Relaxed structures: InAs0.875P0.125/InAs0.125P0.875 on InAs(001)

Each layer is strained to the substrate's lattice, and an alloy is one quasirandom cell.

A superlattice of the two layers (As25In48P23), relaxed in r2SCAN:
96
Lattice="8.6069 0 0 0 8.6069 0 0 0 35.2071" pbc="T T T"
In 4.308 8.56 0.741
In 8.602 8.604 0.709
In 4.359 4.346 0.797
In 8.553 4.307 0.764
As 2.142 4.31 2.235
As 2.142 8.6 2.235
As 6.465 8.601 2.245
P 6.466 4.311 2.262
In 2.146 2.154 3.744
In 6.46 2.192 3.716
In 6.466 6.417 3.726
In 2.14 6.453 3.754
As 4.311 2.157 5.242
As 4.31 6.45 5.243
As 8.6 2.157 5.265
As 8.6 6.45 5.266
In 4.308 0 6.756
In 0.001 4.31 6.788
In 4.303 4.303 6.765
In 8.602 8.601 6.78
As 2.162 4.313 8.292
As 6.446 4.313 8.291
As 2.162 8.598 8.291
As 6.445 8.597 8.291
In 2.156 2.156 9.795
In 6.451 2.151 9.787
In 2.198 6.45 9.831
In 6.412 6.455 9.824
As 4.308 2.157 11.306
As 8.602 2.159 11.303
P 4.309 6.448 11.302
As 8.603 6.449 11.297
In 4.34 4.345 12.786
In 8.568 4.307 12.827
In 4.307 8.563 12.76
In 8.605 8.604 12.801
As 2.163 4.31 14.285
P 6.442 4.311 14.265
As 2.165 8.6 14.295
As 6.443 8.601 14.296
In 6.443 2.21 15.743
In 2.164 2.156 15.801
In 6.449 6.399 15.754
In 2.159 6.451 15.811
As 4.324 2.171 17.305
As 8.588 2.171 17.278
As 4.324 6.437 17.306
As 8.587 6.437 17.278
In 4.362 0.001 18.794
In 8.603 4.31 18.823
In 8.551 8.602 18.766
In 4.308 4.303 18.851
P 2.141 4.312 20.249
As 2.142 8.6 20.226
P 6.467 4.311 20.259
P 6.468 8.599 20.259
In 2.105 2.19 21.682
In 6.501 2.154 21.659
In 2.146 6.419 21.716
In 6.462 6.453 21.692
As 4.308 2.155 23.12
P 8.601 2.157 23.132
P 4.309 6.45 23.115
P 8.602 6.45 23.126
In 8.602 4.307 24.55
In 0.001 8.603 24.541
In 4.307 4.345 24.578
In 4.302 8.563 24.57
P 2.145 4.31 25.973
P 6.461 4.31 25.971
P 2.145 8.6 25.971
P 6.461 8.6 25.97
In 2.153 2.151 27.381
In 6.454 2.156 27.373
In 2.147 6.456 27.393
In 6.46 6.451 27.384
P 4.308 2.157 28.795
P 8.602 2.157 28.792
P 4.308 6.45 28.797
P 8.602 6.45 28.794
In 4.341 0.001 30.2
In 4.306 4.303 30.224
In 8.604 4.309 30.213
In 8.571 8.602 30.189
P 2.145 4.312 31.634
P 6.462 4.31 31.633
P 6.462 8.6 31.644
As 2.146 8.6 31.665
In 6.498 2.156 33.037
In 2.104 2.208 33.093
In 2.146 6.4 33.124
In 6.462 6.45 33.07
As 4.32 2.169 34.521
P 8.586 2.171 34.526
P 4.322 6.434 34.514
P 8.589 6.437 34.521
